Relaxed point defects in Li2ZnSnSe2S2 (P21)

Each is one defect in a periodic cell, named by the atoms that it adds and removes. Nearby atoms may have rearranged, and its site needn't be the most stable one. Unless it was free, the lattice is the bulk crystal's, which may come from another functional.

One S vacancy (Li12S11Se12Sn6Zn6, charge +2), loosely relaxed in r2SCAN:
47
Lattice="6.9023 -6.5336 0.001 -0.0414 -6.5336 8.2151 -6.8609 -6.5336 -8.2161" pbc="T T T"
S -1.125 -10.453 -6.251
S -5.549 -7.246 -6.271
Li -0.85 -12.861 -6.046
Se 2.317 -10.502 -4.19
Se -2.08 -7.374 -4.153
Li -4.646 -6.529 -4.17
Se -2.208 -13.764 -4.147
Se -4.708 -10.545 -4.117
Li -2.273 -9.977 -4.129
Li 1.017 -10.099 -2.165
Sn -1.173 -12.959 -2.051
Li -5.897 -9.559 -2.148
S 1.166 -13.652 -2.01
S -1.28 -10.528 -1.982
Sn -1.78 -6.257 -2.049
S -1.359 -3.953 -1.971
Se -4.598 -10.561 -0.122
Se 2.348 -4.036 -0.069
Zn -2.181 -16.279 0.009
Zn -4.683 -13.052 -0.049
Zn 2.099 -13.043 0.001
Se 2.331 -10.536 -0.04
Zn -2.243 -9.863 -0.007
Se -2.323 -13.809 0.071
Zn 4.672 -9.764 0.078
Se -2.38 -7.313 0.121
Se 4.747 -7.29 0.113
Zn 2.68 -6.292 0.625
S 1.178 -13.798 1.943
Sn 1.123 -16.229 1.98
Li -1.013 -12.795 2.038
S -1.17 -10.401 1.961
S 1.19 -7.246 1.98
S -1.165 -3.907 1.978
Sn 1.121 -3.116 2.035
Sn 1.128 -9.673 2.054
Li -1 -6.28 2.14
Li 2.474 -12.931 3.732
Li -2.244 -9.723 4.035
Se 4.73 -13.777 4.144
Se 2.192 -10.516 4.126
Li 4.639 -9.762 4.097
Li 2.193 -6.558 4.158
Li 0.937 -9.65 6.086
Sn 5.786 -12.861 6.183
S 5.619 -10.462 6.246
S 1.113 -7.237 6.259

One S vacancy (Li12S11Se12Sn6Zn6, charge -2), loosely relaxed in r2SCAN:
47
Lattice="6.9023 -6.5336 0.001 -0.0414 -6.5336 8.2151 -6.8609 -6.5336 -8.2161" pbc="T T T"
S -1.204 -10.377 -6.278
Li -0.947 -12.783 -5.985
S -5.614 -6.87 -6.044
Se -4.714 -10.468 -4.473
Li -2.403 -9.613 -4.197
Se -2.3 -13.804 -4.094
Se 2.186 -10.14 -4.055
Se -2.249 -7.114 -3.99
Li -4.586 -6.207 -4.012
Li -5.656 -9.551 -2.373
Li 0.791 -9.73 -2.072
S -0.949 -17.032 -1.994
S 1.072 -13.639 -2.025
Sn -1.263 -12.956 -2.014
S -1.432 -10.523 -1.977
Sn -0.671 -6.585 -2.018
S -1.249 -4.105 -1.889
Se 2.67 -4.615 -0.831
Zn -2.251 -16.455 -0.148
Zn 2.204 -13.071 -0.088
Se -4.581 -10.468 -0.077
Se 2.256 -10.539 -0.118
Se -2.435 -13.909 0.051
Zn -4.801 -12.962 0.13
Zn 4.721 -10.069 0.105
Zn -2.237 -9.679 0.071
Se -2.358 -7.254 0.053
Se 4.868 -7.485 0.174
Zn 2.704 -6.51 0.492
Sn 1.012 -2.939 1.583
S 1.152 -13.724 1.885
Sn 1.048 -16.161 1.976
S -1.183 -10.495 1.96
S 1.219 -7.322 1.962
Li -1.148 -12.96 2.13
S 5.546 -10.5 2.149
Sn 1.129 -9.761 2.057
Li -1.05 -6.313 2.091
Li 2.403 -13.084 3.881
Li 2.152 -6.389 4.147
Se 4.77 -13.849 4.191
Se 2.067 -10.585 4.196
Li -2.176 -9.906 4.187
Li 4.564 -9.849 4.22
Sn 5.787 -12.913 6.254
Li 0.882 -9.636 6.326
S 1.17 -7.189 6.32

One Se vacancy (Li12S12Se11Sn6Zn6, charge +2), relaxed in r2SCAN:
47
Lattice="6.9023 -6.5336 0.001 -0.0414 -6.5336 8.2151 -6.8609 -6.5336 -8.2161" pbc="T T T"
S -1.085 -10.523 -6.347
S -5.714 -7.212 -6.31
Li -1.08 -12.937 -5.933
Li -2.169 -9.664 -4.234
Se -2.16 -7.055 -4.173
Se -4.598 -10.387 -4.126
Se 2.192 -10.429 -4.111
Li -4.695 -6.471 -4.146
Se -2.304 -13.888 -3.986
Li 0.961 -9.625 -2.095
Li -5.858 -9.521 -2.148
S 1.138 -13.661 -2.011
Sn -1.147 -12.896 -2.041
S -1.287 -10.486 -2.047
Sn -1.124 -6.398 -2.013
S -1.242 -3.972 -1.992
S 1.152 -7.205 -1.905
Zn 2.179 -13.012 -0.07
Se -4.554 -10.558 -0.119
Se 2.345 -10.53 -0.097
Zn -2.185 -9.783 -0.056
Se 2.321 -3.98 -0.086
Zn -2.256 -16.215 0.037
Zn -4.574 -13.037 0.046
Zn 4.727 -9.916 0.014
Se -2.379 -7.303 0.017
Zn 2.116 -6.428 0.04
Se -2.268 -13.769 0.125
Se 4.466 -7.373 0.134
Li -0.917 -6.356 1.814
S 1.291 -13.798 1.906
S -1.115 -10.399 1.897
Sn 1.153 -16.215 1.973
Li -0.884 -12.814 2.039
Sn 1.185 -9.679 2.022
S 1.263 -7.246 2.027
S -1.126 -3.987 1.968
Sn 1.141 -3.105 2.027
Li -2.3 -10.757 3.977
Li 4.626 -9.86 4.02
Li 1.842 -13.064 4.102
Se 2.212 -10.584 4.096
Li 2.237 -6.362 4.105
Li 0.957 -9.659 6.078
S 5.615 -10.479 6.274
S 1.141 -7.18 6.273
Sn 6.069 -12.671 6.986

One Se vacancy (Li12S12Se11Sn6Zn6, charge -2), loosely relaxed in r2SCAN:
47
Lattice="6.9023 -6.5336 0.001 -0.0414 -6.5336 8.2151 -6.8609 -6.5336 -8.2161" pbc="T T T"
S -5.576 -7.25 -6.264
S -1.205 -10.328 -6.218
Li -0.886 -12.742 -6.065
Se 2.112 -10.606 -4.155
Se -2.164 -13.724 -4.141
Se -4.62 -10.389 -4.14
Li -2.2 -9.462 -4.054
Li -4.567 -6.647 -4.045
Se -2.042 -6.911 -3.805
S -1.379 -3.232 -2.201
Li 0.895 -16.201 -2.123
Li 1.03 -9.689 -2.06
Sn -1.165 -12.928 -2.015
S 1.507 -7.396 -1.989
S 1.118 -13.732 -1.923
S -1.28 -10.509 -1.933
Sn -0.769 -6.03 -1.611
Zn -2.207 -16.355 -0.096
Zn -4.801 -13.09 -0.108
Se -4.642 -10.593 -0.073
Zn 4.75 -9.55 -0.076
Se 2.289 -4.063 -0.1
Se -2.399 -13.83 0.046
Zn 2.228 -13.108 0.03
Se 2.408 -10.597 -0.034
Zn 2.362 -6.637 -0.029
Zn -2.27 -9.836 0.073
Se 4.714 -7.115 0.167
Se -2.46 -7.466 0.27
Li -0.94 -6.306 1.808
S -1.167 -3.914 1.903
Sn 1.076 -16.214 2
S 1.154 -13.795 1.984
S -1.106 -10.57 1.95
Sn 1.161 -9.731 2.033
S 1.237 -7.294 1.971
Sn 1.13 -3.136 1.975
Li -1.101 -13.008 2.153
Li 1.989 -13.06 4.12
Li -2.307 -10.829 4.102
Se 2.245 -10.556 4.12
Li 2.255 -6.441 4.115
Li 4.694 -9.732 4.162
Sn 5.478 -13.254 5.796
Li 0.945 -9.465 6.068
S 1.102 -7.092 6.139
S 5.587 -10.571 6.225

One Se vacancy (Li12S12Se11Sn6Zn6, charge +1, atomic moments summing to 0.7 μB), relaxed in r2SCAN:
47
Lattice="6.9023 -6.5336 0.001 -0.0414 -6.5336 8.2151 -6.8609 -6.5336 -8.2161" pbc="T T T"
S -1.128 -10.473 -6.335
S -5.663 -7.238 -6.34
Li -1.084 -12.948 -6.041
Li -2.211 -9.667 -4.211
Se -2.159 -7.057 -4.161
Li -4.696 -6.491 -4.161
Se -2.275 -13.825 -4.061
Se -4.634 -10.389 -4.103
Se 2.18 -10.445 -4.118
Li 0.94 -16.062 -2.155
Sn -1.145 -12.908 -2.067
Li 0.963 -9.632 -2.085
S 1.149 -13.662 -2.018
S -1.284 -10.488 -2.044
Sn -1.125 -6.393 -1.994
S -1.252 -3.979 -1.982
S 1.137 -7.215 -1.887
Zn -2.23 -16.206 -0.056
Zn -4.543 -13.165 -0.078
Zn 2.167 -13.015 -0.064
Se -4.572 -10.6 -0.133
Se 2.332 -10.543 -0.083
Zn -2.209 -9.803 -0.056
Se 2.331 -4.002 -0.075
Zn 4.711 -9.818 0.013
Se -2.393 -7.319 0.024
Se -2.215 -13.759 0.121
Se 4.452 -7.376 0.081
Zn 2.178 -6.471 0.062
Li -0.951 -6.348 1.839
S 1.311 -13.819 1.922
S -1.132 -10.408 1.902
Sn 1.135 -16.242 1.96
Sn 1.171 -9.666 2.031
S 1.218 -7.241 2.039
S -1.14 -3.984 1.955
Sn 1.136 -3.126 2.02
Li -0.865 -12.82 2.056
Li -2.3 -10.761 3.993
Li 4.622 -9.817 4.021
Li 1.874 -13.08 4.13
Se 2.202 -10.592 4.092
Li 2.211 -6.386 4.145
Li 0.957 -9.623 6.094
S 5.551 -10.459 6.197
S 1.152 -7.213 6.206
Sn 6.335 -12.451 7.357

One Zn vacancy (Li12S12Se12Sn6Zn5, charge -2), relaxed in r2SCAN:
47
Lattice="6.9023 -6.5336 0.001 -0.0414 -6.5336 8.2151 -6.8609 -6.5336 -8.2161" pbc="T T T"
S -1.084 -10.45 -6.26
S -5.533 -7.255 -6.256
Li -0.838 -12.909 -6.126
Se -2.17 -13.737 -4.126
Se -4.668 -10.564 -4.095
Se 2.233 -10.464 -4.109
Li -2.218 -9.84 -4.112
Se -2.202 -7.246 -4.091
Li -4.687 -6.514 -4.144
Li 0.992 -9.621 -2.107
S 1.174 -13.724 -1.98
Sn -1.157 -12.996 -1.972
Li -5.855 -9.66 -2.046
Sn -1.144 -6.392 -2.027
S -1.243 -3.969 -1.966
S -1.229 -10.542 -1.941
S 1.143 -7.181 -1.943
Se 2.347 -10.556 -0.065
Zn -2.172 -16.248 0.001
Se -2.424 -13.822 0.017
Zn 2.191 -13.073 -0.021
Se -4.57 -10.632 -0.035
Zn -2.301 -9.812 -0.006
Zn 4.725 -9.751 0.032
Se 4.572 -7.276 0.041
Zn 2.226 -6.479 0.005
Se 2.341 -4.026 -0.022
Se -2.327 -7.283 0.07
S -1.159 -10.464 1.948
Sn 1.177 -16.203 1.966
S 1.223 -13.753 1.963
Li -1.073 -12.941 2.001
Sn 1.12 -9.674 2.022
S 1.238 -7.257 1.963
S -1.132 -3.923 1.968
Li -1.011 -6.343 2.127
Sn 1.157 -3.043 2.086
Se 4.59 -13.748 4.098
Li 2.177 -13.042 4.117
Se 2.187 -10.491 4.105
Li -2.27 -9.761 4.079
Li 4.651 -9.749 4.086
Li 2.188 -6.584 4.19
Sn 5.799 -12.95 6.14
Li 0.987 -9.529 6.146
S 5.6 -10.514 6.228
S 1.096 -7.165 6.26

One Zn vacancy (Li12S12Se12Sn6Zn5, charge -1, atomic moments summing to 0.6 μB), relaxed in r2SCAN:
47
Lattice="6.9023 -6.5336 0.001 -0.0414 -6.5336 8.2151 -6.8609 -6.5336 -8.2161" pbc="T T T"
S -1.09 -10.416 -6.277
S -5.562 -7.254 -6.304
Li -0.864 -12.876 -6.132
Li -4.682 -6.512 -4.152
Se -2.165 -13.718 -4.121
Se -4.638 -10.535 -4.123
Se 2.215 -10.469 -4.115
Li -2.186 -9.826 -4.113
Se -2.206 -7.252 -4.096
Li 0.998 -9.602 -2.105
S 1.187 -13.735 -1.98
Sn -1.119 -12.965 -1.985
Li -5.836 -9.671 -2.042
Sn -1.154 -6.4 -2.025
S -1.267 -3.978 -1.962
S -1.22 -10.526 -1.943
S 1.142 -7.171 -1.949
Se 2.341 -10.548 -0.066
Zn -2.189 -16.257 -0.018
Se -2.417 -13.813 -0.007
Zn 2.201 -13.054 -0.022
Se -4.547 -10.683 -0.005
Zn -2.285 -9.809 -0.002
Zn 4.715 -9.763 0.035
Zn 2.205 -6.491 0.009
Se 2.344 -4.034 -0.042
Se -2.334 -7.29 0.074
Se 4.56 -7.281 0.075
Sn 1.175 -16.187 1.963
S 1.227 -13.744 1.957
Li -1.076 -12.915 2.032
S -1.16 -10.459 1.957
Sn 1.118 -9.667 2.019
S 1.235 -7.246 1.977
S -1.136 -3.924 1.972
Sn 1.149 -3.068 2.046
Li -1.013 -6.344 2.118
Se 4.636 -13.77 4.123
Li 2.185 -13.03 4.126
Se 2.193 -10.471 4.109
Li -2.274 -9.787 4.081
Li 4.654 -9.75 4.088
Li 2.19 -6.565 4.179
Sn 5.755 -12.941 6.198
S 5.625 -10.514 6.229
Li 0.957 -9.611 6.16
S 1.079 -7.229 6.266

One Sn vacancy (Li12S12Se12Sn5Zn6, charge -4), loosely relaxed in r2SCAN:
47
Lattice="6.9023 -6.5336 0.001 -0.0414 -6.5336 8.2151 -6.8609 -6.5336 -8.2161" pbc="T T T"
S -1.078 -10.543 -6.202
S -5.73 -7.24 -6.226
Li -1.017 -12.919 -5.971
Se -2.294 -7.383 -4.388
Se -4.765 -10.599 -4.111
Se 2.278 -10.537 -4.073
Li -2.29 -9.723 -4.149
Li -4.516 -6.62 -4.055
Se -2.21 -13.962 -4.025
Li 0.882 -16.277 -2.056
Li 0.976 -9.461 -2.134
S 1.128 -7.148 -2.057
S -1.305 -10.553 -2.008
S -1.232 -3.048 -1.998
S 1.102 -13.81 -1.916
Sn -1.195 -12.985 -1.938
Se -2.252 -7.184 -0.248
Zn 2.123 -6.591 -0.218
Se 2.331 -10.603 -0.098
Zn -2.202 -9.547 -0.072
Zn -2.153 -16.397 0.031
Zn 2.362 -13.215 -0.007
Se -4.567 -10.544 0.014
Zn 4.648 -9.65 0.016
Se 2.337 -4.008 -0.042
Zn -4.616 -13.042 0.118
Se -2.264 -13.846 0.252
Se 4.502 -7.159 0.281
Li -1.032 -6.392 1.768
S -1.158 -10.385 1.898
Sn 1.128 -9.624 1.941
S 1.256 -7.215 1.912
S -1.162 -3.947 1.899
S 1.265 -13.78 1.984
Sn 1.119 -3.128 2.017
Sn 1.122 -16.184 2.113
Li -0.915 -12.786 2.36
Se 4.698 -13.48 3.943
Se 2.147 -10.475 4.044
Li -2.286 -9.562 4.028
Li 2.24 -6.595 4.083
Li 2.197 -13.08 4.236
Li 4.68 -10.137 4.165
Li 1.057 -9.557 6.129
Sn 5.723 -13.47 6.242
S 5.589 -10.787 6.348
S 1.281 -7.108 6.29

One Sn vacancy (Li12S12Se12Sn5Zn6, charge -3, atomic moments summing to 0.6 μB), loosely relaxed in r2SCAN:
47
Lattice="6.9023 -6.5336 0.001 -0.0414 -6.5336 8.2151 -6.8609 -6.5336 -8.2161" pbc="T T T"
S -1.123 -10.437 -6.16
S -5.615 -7.254 -6.21
Li -0.946 -12.854 -5.923
Se -4.693 -10.547 -4.146
Se 2.288 -10.529 -4.115
Se -2.169 -14.009 -4.022
Li -2.254 -9.704 -4.033
Li -4.572 -6.596 -3.995
Se -2.201 -7.255 -3.881
Li -5.992 -9.744 -2.096
Li 1.019 -9.516 -2.109
Sn -1.168 -13.022 -1.975
S -1.261 -10.616 -1.963
S 1.169 -7.213 -2.025
S -1.306 -2.984 -2.041
S 1.107 -13.81 -1.91
Se -2.293 -7.246 -0.423
Zn 2.148 -6.625 -0.18
Se 2.351 -10.602 -0.067
Zn -2.224 -9.603 -0.051
Se 2.318 -4.023 -0.076
Zn -2.181 -16.434 0.002
Zn 2.352 -13.175 -0.002
Zn -4.659 -13.058 0.037
Se -4.579 -10.56 -0.019
Zn 4.641 -9.575 0.013
Se -2.301 -13.882 0.182
Se 4.546 -7.113 0.316
Li -1.029 -6.413 1.659
S -1.148 -3.949 1.842
S -1.192 -10.385 1.908
S 1.238 -7.245 1.918
S 1.241 -13.775 1.968
Sn 1.117 -9.656 1.968
Sn 1.121 -3.155 1.98
Sn 1.13 -16.187 2.082
Li -1.016 -12.824 2.375
Se 4.682 -13.363 3.904
Li -2.333 -9.43 3.983
Se 2.104 -10.491 4.072
Li 4.67 -10.355 4.124
Li 2.278 -6.579 4.05
Li 2.168 -13.087 4.231
Li 1.002 -9.539 6.122
Sn 5.705 -13.44 6.219
S 1.268 -7.102 6.239
S 5.623 -10.786 6.345

One interstitial S atom (Li12S13Se12Sn6Zn6, charge -2), relaxed in r2SCAN:
49
Lattice="6.9023 -6.5336 0.001 -0.0414 -6.5336 8.2151 -6.8609 -6.5336 -8.2161" pbc="T T T"
S -1.107 -10.371 -6.418
S -5.569 -7.378 -6.403
Li -0.836 -12.758 -6.212
Se -2.149 -13.652 -4.237
Se -4.716 -10.464 -4.182
Li -2.154 -10.055 -4.228
Se -2.034 -7.488 -4.242
S 0.87 -11.626 -4.036
Li -4.609 -7.175 -3.952
Se 2.852 -11.162 -3.119
Sn -0.838 -12.793 -2.272
Li 0.964 -9.645 -2.263
S 1.135 -7.205 -2.06
Sn -1.197 -6.464 -2.145
Li -5.94 -9.888 -2.013
S -1.207 -4.011 -2.013
S -1.31 -10.419 -1.884
S 1.129 -14.084 -1.71
Se -2.303 -13.741 -0.195
Se 2.349 -4.071 -0.188
Zn -2.163 -16.189 -0.074
Zn -4.631 -13.004 -0.098
Se 2.238 -10.429 -0.095
Zn 4.639 -9.8 -0.077
Zn 2.168 -6.565 -0.092
Zn 2.171 -12.948 -0.001
Se -4.639 -10.569 0.02
Zn -2.357 -9.792 0.036
Se 4.566 -7.294 0.01
Se -2.359 -7.247 0.002
S 1.146 -13.368 1.946
Li -1.127 -12.803 1.932
S 1.216 -7.202 1.921
S -1.198 -3.955 1.87
Sn 1.121 -3.22 1.878
S -1.237 -10.353 2.001
Li -1.039 -6.375 2.034
Sn 1.093 -9.657 2.051
Sn 1.217 -15.979 2.341
Se 4.552 -13.742 4.046
Li 2.141 -12.83 4.047
Li 4.66 -9.657 3.974
Li -2.301 -9.72 4.069
Li 2.243 -6.499 4.067
Se 2.214 -10.314 4.167
Sn 5.647 -12.911 6.111
S 5.522 -10.507 6.118
Li 0.942 -9.528 6.127
S 1.044 -7.118 6.175

One interstitial S atom (Li12S13Se12Sn6Zn6, charge -1, atomic moments summing to 0.7 μB), relaxed in r2SCAN:
49
Lattice="6.9023 -6.5336 0.001 -0.0414 -6.5336 8.2151 -6.8609 -6.5336 -8.2161" pbc="T T T"
S -1.26 -10.482 -6.417
S -5.583 -7.315 -6.324
Li -0.881 -12.843 -6.119
S 1.034 -11.032 -4.271
Se -4.704 -10.517 -4.152
Li -2.161 -10.042 -4.16
Se -2.083 -7.494 -4.178
Se -2.197 -13.721 -4.141
Li -4.53 -6.699 -4.054
Se 3.024 -10.842 -3.272
Li -5.946 -9.66 -2.155
Li 1.015 -9.677 -2.201
Sn -1.163 -6.499 -2.105
Sn -1.126 -12.93 -2.037
S 1.147 -7.261 -2.03
S -1.181 -4.055 -1.951
S 1.118 -13.806 -1.92
S -1.258 -10.526 -1.889
Se -4.594 -10.639 -0.247
Se 2.243 -4.098 -0.166
Zn -2.324 -16.339 -0.099
Zn -4.718 -13.066 -0.097
Se 2.291 -10.476 -0.062
Zn 2.177 -6.603 -0.07
Se -2.373 -13.857 0.009
Zn 2.153 -12.965 -0.022
Zn -2.311 -9.802 0.012
Zn 4.676 -9.805 -0.029
Se -2.384 -7.289 0.015
Se 4.572 -7.304 0.025
Sn 1.034 -16.099 1.913
S 1.224 -7.251 1.933
S -1.183 -3.931 1.928
S 1.168 -13.5 1.962
S -1.199 -10.409 1.961
Sn 1.117 -9.688 2.04
Li -1.019 -6.355 2.026
Sn 1.128 -3.184 1.956
Li -1.101 -12.832 2.069
Se 4.604 -13.699 4.045
Li 4.615 -9.738 4.023
Li 2.166 -12.95 4.092
Li -1.999 -9.627 4.073
Li 2.202 -6.521 4.077
Se 2.176 -10.422 4.16
Sn 5.674 -12.91 6.132
Li 0.936 -9.578 6.111
S 5.559 -10.494 6.159
S 1.043 -7.197 6.178

One interstitial Se atom (Li12S12Se13Sn6Zn6, charge -2), loosely relaxed in r2SCAN:
49
Lattice="6.9023 -6.5336 0.001 -0.0414 -6.5336 8.2151 -6.8609 -6.5336 -8.2161" pbc="T T T"
S -5.532 -7.38 -6.293
S -1.264 -10.532 -6.249
Li -0.77 -12.817 -6.036
Li -4.46 -6.911 -4.182
Se -2.076 -13.728 -4.078
Se -4.71 -10.587 -4.092
Li -2.197 -9.948 -4.095
Se -2.004 -7.38 -4.091
Se 1.99 -11.044 -3.78
Li 0.927 -9.476 -2.245
Li -5.831 -9.641 -2.067
Sn -1.034 -12.915 -1.986
Sn -1.156 -6.391 -1.966
S -1.293 -3.97 -1.977
S 1.263 -13.702 -1.944
S -1.221 -10.506 -1.867
S 1.147 -7.101 -1.882
Se -4.542 -10.731 -0.183
Se 2.371 -10.237 -0.201
Zn -4.632 -13.113 -0.064
Zn 2.255 -12.695 -0.083
Se 2.216 -4.125 -0.097
Zn 4.744 -9.705 0.031
Zn -2.363 -16.455 0.056
Se -2.292 -13.887 0.063
Zn -2.33 -9.817 0.068
Se -2.41 -7.26 0.084
Zn 2.176 -6.648 0.142
Se 4.642 -7.228 0.184
Sn 0.568 -15.576 1.09
S 1.191 -12.699 1.929
S 1.223 -7.435 2.039
S -1.173 -4.007 1.963
Sn 1.123 -3.244 2.02
Li -1.171 -12.64 2.105
S -1.331 -10.245 2.096
Sn 1.13 -10.033 2.089
Li -1 -6.52 2.183
Se 1.947 -15.52 3.279
Li 4.734 -9.752 4.111
Li 2.241 -6.7 4.12
Li 2.208 -12.872 4.185
Li -2.603 -9.849 4.191
Se 4.624 -13.771 4.286
Se 2.313 -10.283 4.296
Li 0.867 -9.628 6.142
Sn 5.758 -12.892 6.269
S 5.633 -10.474 6.302
S 1.092 -7.263 6.267

One interstitial Se atom (Li12S12Se13Sn6Zn6, charge -1, atomic moments summing to 0.7 μB), loosely relaxed in r2SCAN:
49
Lattice="6.9023 -6.5336 0.001 -0.0414 -6.5336 8.2151 -6.8609 -6.5336 -8.2161" pbc="T T T"
S -1.308 -10.503 -6.25
S -5.572 -7.281 -6.294
Li -0.841 -12.817 -6.029
Se -2.146 -13.72 -4.07
Se -4.702 -10.389 -4.131
Li -2.178 -9.865 -4.092
Se -1.955 -7.333 -4.121
Li -4.481 -7.206 -4.091
Se 1.979 -11.348 -3.53
Li 0.941 -9.513 -2.245
Li -5.928 -9.7 -2.079
Sn -1.056 -12.9 -1.996
Sn -1.125 -6.359 -1.994
S -1.271 -3.938 -1.956
S -1.228 -10.489 -1.912
S 1.164 -7.114 -1.879
S 1.179 -13.83 -1.833
Se -4.508 -10.643 -0.224
Zn 2.242 -12.768 -0.051
Se 2.286 -10.309 -0.124
Se 2.223 -4.027 -0.142
Zn -2.344 -16.359 0.03
Zn -4.646 -13.058 -0.047
Zn -2.267 -9.748 0.022
Zn 4.677 -9.711 0.018
Se -2.301 -13.835 0.07
Se -2.367 -7.225 0.069
Zn 2.216 -6.512 0.074
Se 4.614 -7.225 0.155
Sn 0.694 -15.723 1.327
S 1.211 -13.24 1.901
S -1.213 -10.282 2.016
S -1.207 -3.93 1.965
Sn 1.08 -3.145 1.962
Li -1.068 -12.67 2.074
Sn 1.125 -9.623 2.071
S 1.249 -7.184 2.052
Li -1.047 -6.384 2.163
Se 2.042 -15.86 3.5
Li 2.188 -13.058 4.134
Se 2.22 -10.456 4.141
Li 4.647 -9.735 4.105
Se 4.667 -13.805 4.224
Li -2.473 -9.931 4.164
Li 2.263 -6.438 4.173
Li 0.9 -9.573 6.051
Sn 5.736 -12.9 6.239
S 1.111 -7.188 6.245
S 5.57 -10.482 6.276

One interstitial Sn atom (Li12S12Se12Sn7Zn6, charge +4), loosely relaxed in r2SCAN:
49
Lattice="6.9023 -6.5336 0.001 -0.0414 -6.5336 8.2151 -6.8609 -6.5336 -8.2161" pbc="T T T"
S -1.204 -10.388 -6.404
S -5.647 -7.285 -6.263
Li -0.967 -12.74 -6.034
Li -2.201 -9.641 -4.273
Se -2.161 -7.012 -4.289
Se -2.193 -13.774 -4.153
Se 2.074 -10.453 -4.23
Li -4.705 -6.514 -4.081
Se -4.602 -10.48 -4.007
Li 0.856 -16.061 -2.205
Li 0.931 -9.627 -2.166
Sn -1.139 -12.843 -2.12
S -1.304 -10.432 -2.111
S 1.305 -7.183 -2.067
Sn -1.007 -6.581 -2.148
S 1.125 -13.689 -2.02
S -1.349 -4.044 -1.99
Se -4.654 -10.593 -0.227
Se 2.337 -10.579 -0.232
Zn -2.314 -9.749 -0.175
Se 2.188 -3.877 -0.17
Zn -2.327 -16.241 -0.098
Zn 2.22 -13.098 -0.114
Se -2.291 -7.26 -0.064
Zn 2.171 -6.348 -0.113
Se -2.166 -13.776 0.047
Zn 4.582 -9.715 0.041
Se 4.596 -7.199 -0.001
Li 0.122 -1.639 0.064
Zn -4.371 -12.94 0.298
Sn 1.027 -9.559 1.651
Sn 1.044 -16.184 1.836
S -1.205 -10.409 1.752
S 1.319 -7.179 1.848
S 1.477 -13.798 1.944
Li -0.923 -6.285 1.873
S -1.145 -3.869 1.901
Li -0.719 -12.833 1.993
Sn 1.219 -3.226 2.138
Li -2.443 -10.874 3.828
Se 1.898 -10.514 3.909
Li 4.534 -9.687 3.925
Li 2.367 -6.407 3.96
Li 2.493 -14.415 4.1
Se -1.666 -7.639 4.064
Sn 0.243 -9.133 5.137
Sn 5.644 -12.728 6.141
S 5.425 -10.389 6.059
S 1.092 -7.13 6.32

One interstitial Sn atom (Li12S12Se12Sn7Zn6, charge +2), relaxed in r2SCAN:
49
Lattice="6.9023 -6.5336 0.001 -0.0414 -6.5336 8.2151 -6.8609 -6.5336 -8.2161" pbc="T T T"
S -1.113 -10.386 -6.293
S -5.588 -7.266 -6.299
Li -0.911 -12.805 -6.141
Se -2.169 -13.66 -4.169
Li -2.192 -10.014 -4.154
Se 2.166 -10.459 -4.079
Se -4.702 -10.347 -4.081
Se -2.023 -7.344 -4.055
Li -4.622 -7.769 -3.843
Sn -1.111 -12.896 -2.081
Li 0.886 -16.178 -2.007
S -1.244 -10.481 -1.958
Li 0.967 -9.557 -1.955
S -1.281 -3.949 -1.971
S 1.183 -7.166 -1.95
Sn -1.072 -6.341 -1.924
S 1.132 -13.755 -1.836
Zn -4.755 -13.128 -0.182
Se -4.577 -10.555 -0.051
Se 2.326 -4.02 -0.102
Zn -2.226 -16.315 -0.034
Se -2.344 -13.825 -0.019
Zn 2.258 -12.966 0.008
Se 2.336 -10.504 -0.039
Zn -2.178 -9.75 0.013
Zn 4.693 -9.728 0.016
Zn 2.24 -6.515 0.005
Se -2.315 -7.278 0.088
Se 4.601 -7.249 0.077
Sn 1.086 -16.079 1.992
S 1.412 -13.713 2.029
Li -0.756 -12.918 1.955
S -1.122 -10.451 1.985
S 1.251 -7.169 1.977
S -1.181 -3.903 1.96
Sn 1.104 -3.199 1.958
Sn 1.202 -9.585 2.087
Li -1.002 -6.321 2.123
Sn -3.426 -12.116 2.517
Se 4.605 -13.696 4.081
Li 4.649 -9.682 4.067
Li 2.248 -6.425 4.109
Li 2.231 -12.935 4.206
Se 2.232 -10.425 4.151
Li -2.219 -9.603 4.164
Li 0.926 -9.589 6.091
S 1.054 -7.167 6.134
Sn 5.666 -12.897 6.157
S 5.55 -10.484 6.209

S in place of one Li atom (Li11S13Se12Sn6Zn6, charge +1), relaxed in r2SCAN:
48
Lattice="6.9023 -6.5336 0.001 -0.0414 -6.5336 8.2151 -6.8609 -6.5336 -8.2161" pbc="T T T"
S -5.679 -7.26 -6.341
S -1.089 -10.464 -6.198
Li -0.989 -12.926 -6.097
Se -4.693 -10.493 -4.151
Se -2.268 -6.951 -4.152
Se -2.255 -13.826 -4.127
Se 2.543 -10.31 -4.088
Li -2.321 -9.807 -4.149
S -4.203 -5.94 -3.545
Li -5.949 -9.726 -2.147
Sn -1.241 -13.011 -2.036
S -1.251 -10.56 -2.041
Li 0.982 -9.691 -2.002
S 1.121 -7.256 -1.988
Sn -1.091 -6.321 -1.925
S -1.194 -3.93 -1.917
S 0.959 -13.902 -1.712
Zn -4.799 -13.156 -0.091
Se -4.539 -10.633 -0.129
Se 2.352 -10.613 -0.071
Zn -2.183 -9.809 -0.066
Se 2.333 -4.059 -0.072
Zn -2.214 -16.359 0.031
Se -2.391 -7.323 0.024
Zn 2.205 -6.532 -0.033
Se -2.433 -13.868 0.063
Zn 2.127 -13.078 0.079
Zn 4.693 -9.775 0.058
Se 4.549 -7.303 0.065
Sn 1.159 -16.282 1.914
Li -0.962 -12.855 1.864
S -1.122 -10.464 1.881
S 1.21 -7.253 1.916
Sn 1.165 -9.662 1.993
S -1.173 -3.968 1.968
Sn 1.094 -3.114 1.995
S 1.235 -13.864 2.088
Li -1.04 -6.383 2.092
Li 2.201 -6.485 4.036
Se 4.605 -13.775 4.1
Se 2.159 -10.509 4.089
Li 4.623 -9.834 4.092
Li -1.861 -9.695 4.063
Li 2.213 -13.008 4.164
Li 1.034 -9.591 6.127
S 1.077 -7.183 6.136
Sn 5.689 -12.96 6.172
S 5.57 -10.55 6.265
